Relaxed structures: OsTlCl6

In OsTlCl6, every Tl atom was replaced by Al or Ga. Each began in the structure of OsTlCl6, and the atoms and the lattice relaxed within its symmetry.

OsTlCl6 (R-3m), spin-polarized, relaxed in r2SCAN+rVV10 (our DFT code):
{"group": "R-3m", "cell": {"a": 9.326, "c": 8.205}, "sites": [["Cl", "18h", 0.1019, 0.551, 0.3304], ["Os", "3b", 0, 0, 0.5], ["Tl", "3a", 0, 0, 0]]}

OsTlCl6 (R-3m), spin-polarized, relaxed in HSE06 (VASP):
{"group": "R-3m", "cell": {"a": 10.141, "c": 8.176}, "sites": [["Cl", "18h", 0.1064, 0.2129, 0.6638], ["Os", "3b", 0, 0, 0.5], ["Tl", "3a", 0, 0, 0]]}

OsAlCl6 (R-3m), spin-polarized, not the ground state, relaxed in PBEsol (our DFT code):
{"group": "R-3m", "cell": {"a": 12.49, "c": 5.946}, "sites": [["Al", "3a", 0, 0, 0], ["Cl", "18h", 0.0835, 0.167, 0.753], ["Os", "3b", 0, 0, 0.5]]}

OsAlCl6 (R-3m), spin-polarized, not the ground state, relaxed in r2SCAN+rVV10 (our DFT code):
{"group": "R-3m", "cell": {"a": 11.883, "c": 5.943}, "sites": [["Al", "3a", 0, 0, 0], ["Cl", "18h", 0.0883, 0.1766, 0.7543], ["Os", "3b", 0, 0, 0.5]]}

OsGaCl6 (R-3m), spin-polarized, not the ground state, relaxed in PBEsol (our DFT code) (doubtful: two programs disagree under PBEsol):
{"group": "R-3m", "cell": {"a": 12.278, "c": 6.212}, "sites": [["Cl", "18h", 0.0841, 0.1681, 0.7433], ["Ga", "3a", 0, 0, 0], ["Os", "3b", 0, 0, 0.5]]}

OsGaCl6 (R-3m), spin-polarized, not the ground state, relaxed in r2SCAN+rVV10 (our DFT code):
{"group": "R-3m", "cell": {"a": 11.729, "c": 6.157}, "sites": [["Cl", "18h", 0.0889, 0.1778, 0.7463], ["Ga", "3a", 0, 0, 0], ["Os", "3b", 0, 0, 0.5]]}

OsAlCl6 (R-3m), held on the lattice of OsTlCl6, spin-polarized, relaxed in r2SCAN (our DFT code):
{"group": "R-3m", "cell": {"a": 9.582, "c": 16.489}, "sites": [["Al", "6c", 0, 0, 0.1685], ["Cl", "18h", 0.1064, 0.5532, 0.0854], ["Cl", "18h", 0.11, 0.2201, 0.9088], ["Os", "3a", 0, 0, 0], ["Os", "3b", 0, 0, 0.5]]}

OsAlCl6 (R-3m), held on the lattice of OsTlCl6, spin-polarized, relaxed in PBEsol (our DFT code):
{"group": "R-3m", "cell": {"a": 9.444, "c": 16.09}, "sites": [["Al", "6c", 0, 0, 0.1748], ["Cl", "18h", 0.1044, 0.5522, 0.0837], ["Cl", "18h", 0.1103, 0.2206, 0.9078], ["Os", "3a", 0, 0, 0], ["Os", "3b", 0, 0, 0.5]]}

OsAlCl6 (R-3m), held on the lattice of OsTlCl6, spin-polarized, relaxed in r2SCAN+rVV10 (our DFT code):
{"group": "R-3m", "cell": {"a": 9.324, "c": 16.407}, "sites": [["Al", "6c", 0, 0, 0.1699], ["Cl", "18h", 0.1005, 0.5502, 0.0851], ["Cl", "18h", 0.108, 0.554, 0.5758], ["Os", "3a", 0, 0, 0], ["Os", "3b", 0, 0, 0.5]]}
